Relaxed crystal structures

LiBF4 (R-3), relaxed in r2SCAN+rVV10:
{"group": "R-3", "cell": {"a": 4.616, "c": 19.573}, "sites": [["Li", "6c", 0, 0, 0.3309], ["B", "6c", 0, 0, 0.086], ["F", "6c", 0, 0, 0.1539], ["F", "18f", 0.2859, -0.0048, 0.0583]]}

Li3BF2 (P-6m2), relaxed in r2SCAN+rVV10:
{"group": "P-6m2", "cell": {"a": 6.574, "c": 2.981}, "sites": [["Li", "3j", 0.7981, 0.2019, 0], ["Li", "3k", 0.2081, 0.7919, 0.5], ["B", "2g", 0, 0, 0.2467], ["F", "1c", "1/3", "2/3", 0], ["F", "3k", 0.5327, 0.4673, 0.5]]}

LiBF4 (P-42m), relaxed in r2SCAN+rVV10:
{"group": "P-42m", "cell": {"a": 4.063, "c": 4.003}, "sites": [["Li", "1a", 0, 0, 0], ["B", "1d", 0.5, 0.5, 0], ["F", "4n", 0.2988, 0.2988, 0.1985]]}

LiBF4 (P4/n), relaxed in r2SCAN+rVV10:
{"group": "P4/n", "origin": 2, "cell": {"a": 5.848, "c": 4.215}, "sites": [["B", "2a", 0.25, 0.75, 0], ["Li", "2c", 0.25, 0.25, 0.2281], ["F", "8g", 0.3224, 0.5687, 0.1926]]}

LiBF4 (R-3), relaxed in r2SCAN+rVV10:
{"group": "R-3", "cell": {"a": 5.182, "c": 20.17}, "sites": [["B", "6c", 0, 0, 0.7493], ["Li", "6c", 0, 0, 0.4119], ["F", "6c", 0, 0, 0.6796], ["F", "18f", 0.4524, 0.401, 0.1052]]}

LiBF4 (I-42m), relaxed in r2SCAN+rVV10:
{"group": "I-42m", "cell": {"a": 4.148, "c": 6.89}, "sites": [["B", "2a", 0, 0, 0], ["Li", "2b", 0, 0, 0.5], ["F", "8i", 0.1971, 0.1971, 0.1149]]}
